Relaxed point defects in SSeMg2 (R-3m)

Each is one defect in a periodic cell, named by the atoms that it adds and removes. Nearby atoms may have rearranged, and its site needn't be the most stable one. Unless it was free, the lattice is the bulk crystal's, which may come from another functional.

P in place of one S atom (Mg24PS11Se12, charge +3), loosely relaxed in r2SCAN+rVV10:
48
Lattice="-7.528 2.1732 -6.1488 -1.882 -7.606 -6.1488 -9.41 1.0866 6.1488" pbc="T T T"
Se -9.427 -3.328 -9.29
Mg -9.394 -5.445 -7.621
Mg -5.665 -5.437 -7.564
Mg -11.331 -2.236 -7.616
Mg -7.546 -2.242 -7.637
S -9.373 -1.112 -6.164
S -15.086 -4.402 -6.054
S -11.31 -4.385 -6.106
S -7.593 -4.403 -6.08
S -13.138 -1.089 -6.133
S -5.736 -1.083 -6.137
S -3.874 -4.266 -6.045
Mg -7.439 -6.63 -4.753
Mg -13.127 -3.21 -4.683
Mg -9.463 -3.248 -4.683
Mg -11.236 0.03 -4.719
Mg -5.751 -3.285 -4.634
Mg -3.952 -6.391 -4.538
Mg -16.758 -3.163 -4.524
Mg -7.53 -0.228 -4.52
Se -9.335 1.122 -3.152
Se -3.845 -2.224 -3.086
Se -11.273 -2.077 -3.121
Se -13.116 1.072 -3.094
Se -5.62 1.073 -3.12
Se -5.785 -5.457 -3.011
Se -7.581 -2.276 -3.011
Se -14.969 -2.213 -2.989
Se -13.022 -5.55 -2.909
Se -9.529 -5.501 -2.874
Mg -1.988 -1.362 -1.588
Mg -5.659 -1.117 -1.48
Mg -9.336 -0.998 -1.485
Mg -14.951 1.941 -1.549
Mg -11.279 2.154 -1.452
P -11.273 -5.902 -1.395
Mg -13.221 -1.02 -1.447
Mg -7.52 -4.358 -1.329
Mg -11.293 -3.549 -1.184
S -11.304 -0.03 0.001
S -7.474 0.01 0.004
S -3.638 -0.015 -0.027
S -9.307 -3.214 0.107
Mg -13.273 0.967 1.419
Mg -9.398 0.973 1.385
Mg -7.456 -2.174 1.496
Mg -11.304 -2.154 1.591
Se -9.389 -1.178 3.036

P in place of one S atom (Mg24PS11Se12, atomic moments summing to 0.5 μB), relaxed in r2SCAN+rVV10:
48
Lattice="-7.528 2.1732 -6.1488 -1.882 -7.606 -6.1488 -9.41 1.0866 6.1488" pbc="T T T"
Se -9.409 -3.275 -9.261
Mg -9.409 -5.432 -7.641
Mg -5.659 -5.43 -7.639
Mg -11.298 -2.185 -7.637
Mg -7.531 -2.188 -7.639
S -7.543 -4.356 -6.152
S -9.437 -1.144 -6.155
S -5.626 -1.124 -6.15
S -14.994 -4.353 -6.146
S -11.286 -4.36 -6.15
S -3.785 -4.312 -6.15
Mg -7.545 -6.521 -4.665
Mg -3.815 -6.49 -4.718
Mg -13.163 -3.261 -4.664
Mg -9.42 -3.274 -4.666
Mg -5.646 -3.261 -4.676
Mg -16.886 -3.23 -4.724
Mg -7.528 -0.06 -4.718
Mg -11.296 -0.004 -4.68
Se -5.656 -5.428 -3.077
Se -15.054 -2.173 -3.077
Se -11.293 -2.164 -3.074
Se -7.529 -2.185 -3.078
Se -3.768 -2.177 -3.074
Se -13.165 1.08 -3.075
Se -9.399 1.091 -3.112
Se -5.659 1.093 -3.113
Se -13.162 -5.442 -3.039
Se -9.422 -5.44 -3.04
Mg -7.525 -4.345 -1.472
Mg -13.175 -1.088 -1.476
Mg -9.402 -1.075 -1.486
Mg -5.658 -1.087 -1.488
Mg -11.277 2.172 -1.487
Mg -11.294 -4.288 -1.434
Mg -1.936 -1.119 -1.429
Mg -15.007 2.141 -1.434
S -5.647 -3.261 -0.002
S -9.385 -3.205 0.004
S -11.279 0.007 -0.001
S -7.535 0.01 -0.002
S -3.827 0.004 -0.006
P -0.001 -0.001 -0.002
Mg -11.291 -2.161 1.487
Mg -7.524 -2.164 1.485
Mg -13.162 1.08 1.487
Mg -9.412 1.084 1.489
Se -9.412 -1.074 3.109

P in place of one S atom (Mg24PS11Se12, charge +2, atomic moments summing to 0.5 μB), loosely relaxed in r2SCAN+rVV10:
48
Lattice="-7.528 2.1732 -6.1488 -1.882 -7.606 -6.1488 -9.41 1.0866 6.1488" pbc="T T T"
Se -9.437 -3.295 -9.283
Mg -9.414 -5.435 -7.631
Mg -5.683 -5.427 -7.647
Mg -11.319 -2.184 -7.641
Mg -7.541 -2.208 -7.648
S -9.364 -1.028 -6.198
S -15.002 -4.377 -6.1
S -11.251 -4.35 -6.109
S -7.596 -4.386 -6.089
S -3.837 -4.304 -6.105
S -5.647 -1.17 -6.104
S -13.156 -1.077 -6.145
Mg -7.432 -6.614 -4.76
Mg -9.445 -3.13 -4.76
Mg -13.158 -3.254 -4.673
Mg -11.251 0.024 -4.736
Mg -3.903 -6.4 -4.606
Mg -5.703 -3.292 -4.643
Mg -16.815 -3.186 -4.622
Mg -7.495 -0.18 -4.605
Se -9.353 1.12 -3.178
Se -3.82 -2.205 -3.092
Se -11.28 -2.101 -3.121
Se -13.107 1.062 -3.12
Se -5.69 1.082 -3.134
Se -13.192 -5.417 -3.05
Se -5.77 -5.441 -3.036
Se -7.597 -2.277 -3.036
Se -15.028 -2.158 -3.033
Se -9.665 -5.58 -2.599
Mg -1.973 -1.142 -1.621
Mg -13.166 -1.081 -1.456
Mg -5.67 -1.104 -1.492
Mg -9.395 -1.043 -1.468
Mg -11.249 2.165 -1.467
Mg -7.547 -4.358 -1.35
Mg -11.451 -3.97 -1.44
Mg -14.82 1.844 -1.446
P -10.921 -6.301 -0.634
S -9.407 -3.194 0.048
S -11.281 0.008 -0.009
S -7.51 0.038 0.04
S -3.689 0.01 -0.049
Mg -11.295 -2.158 1.51
Mg -7.514 -2.163 1.474
Mg -13.163 1.078 1.509
Mg -9.457 1.059 1.501
Se -9.406 -1.114 3.093

P in place of one S atom (Mg50PS24Se25, charge -1), relaxed in r2SCAN+rVV10:
100
Lattice="-9.41 -5.4329 6.1488 0 10.8658 6.1488 -9.41 5.4329 -6.1488" pbc="T T T"
Se -11.314 4.335 -3.033
Se -7.509 4.337 -3.036
Se -9.41 7.628 -3.035
Mg -15.065 2.169 -1.476
Mg -11.291 2.172 -1.473
Mg -7.529 2.175 -1.475
Mg -3.755 2.169 -1.476
Mg -13.175 5.436 -1.473
Mg -9.41 5.434 -1.486
Mg -5.646 5.435 -1.474
Mg -11.292 8.692 -1.475
Mg -7.527 8.693 -1.475
Mg -9.41 11.964 -1.476
S -15.014 0.001 -0.002
S -11.283 0 0
S -7.537 0.002 -0.002
S -3.806 0.001 0.001
P 0 0.001 -0.001
S -13.176 3.259 0.006
S -9.41 3.263 0.013
S -5.644 3.259 0.007
S -1.902 3.294 -0.001
S -11.289 6.519 0.013
S -7.53 6.519 0.013
S -3.768 6.528 -0.001
S -9.411 9.783 0.007
S -5.642 9.773 0
S -7.509 13.007 0
Mg -16.993 1.055 1.443
Mg -1.827 1.054 1.445
Mg -9.411 14.191 1.445
Mg -13.18 1.086 1.477
Mg -9.41 1.076 1.484
Mg -5.641 1.086 1.478
Mg -15.06 4.342 1.477
Mg -11.297 4.345 1.48
Mg -7.524 4.345 1.479
Mg -3.759 4.342 1.477
Mg -13.184 7.612 1.483
Mg -9.41 7.612 1.48
Mg -5.636 7.612 1.484
Mg -11.291 10.872 1.478
Mg -7.53 10.873 1.477
Se -13.174 -1.086 3.074
Se -9.41 -1.102 3.08
Se -5.645 -1.087 3.074
Se -15.07 2.166 3.067
Se -11.296 2.168 3.074
Se -7.525 2.17 3.074
Se -3.751 2.166 3.067
Se -16.938 5.434 3.073
Se -13.181 5.434 3.075
Se -9.41 5.434 3.074
Se -5.639 5.434 3.073
Se -1.882 5.434 3.074
Se -15.069 8.702 3.08
Se -11.295 8.697 3.074
Se -7.524 8.699 3.074
Se -3.751 8.702 3.081
Se -13.175 11.955 3.074
Se -9.41 11.969 3.068
Se -5.646 11.953 3.074
Mg -9.408 -3.323 4.703
Mg -11.29 -0.006 4.671
Mg -7.53 -0.005 4.669
Mg -13.184 3.255 4.664
Mg -9.411 3.256 4.668
Mg -5.637 3.255 4.664
Mg -15.062 6.526 4.671
Mg -11.297 6.522 4.668
Mg -7.524 6.523 4.668
Mg -3.76 6.525 4.671
Mg -16.994 9.813 4.703
Mg -13.18 9.782 4.67
Mg -9.41 9.791 4.664
Mg -5.64 9.782 4.671
Mg -1.827 9.812 4.705
S -7.508 -2.136 6.147
S -9.41 1.085 6.14
S -5.644 1.095 6.149
S -11.29 4.348 6.135
S -7.531 4.348 6.135
S -3.767 4.339 6.147
S -13.176 7.608 6.14
S -9.41 7.604 6.135
S -5.644 7.608 6.141
S -1.903 7.571 6.15
Mg -9.41 -1.096 7.624
Mg -11.293 2.174 7.622
Mg -7.528 2.175 7.623
Mg -13.174 5.433 7.622
Mg -9.411 5.433 7.634
Mg -5.645 5.432 7.621
Mg -15.065 8.699 7.623
Mg -11.292 8.693 7.623
Mg -7.529 8.695 7.621
Mg -3.755 8.699 7.623
Se -9.411 3.239 9.183
Se -11.311 6.531 9.184
Se -7.507 6.532 9.18
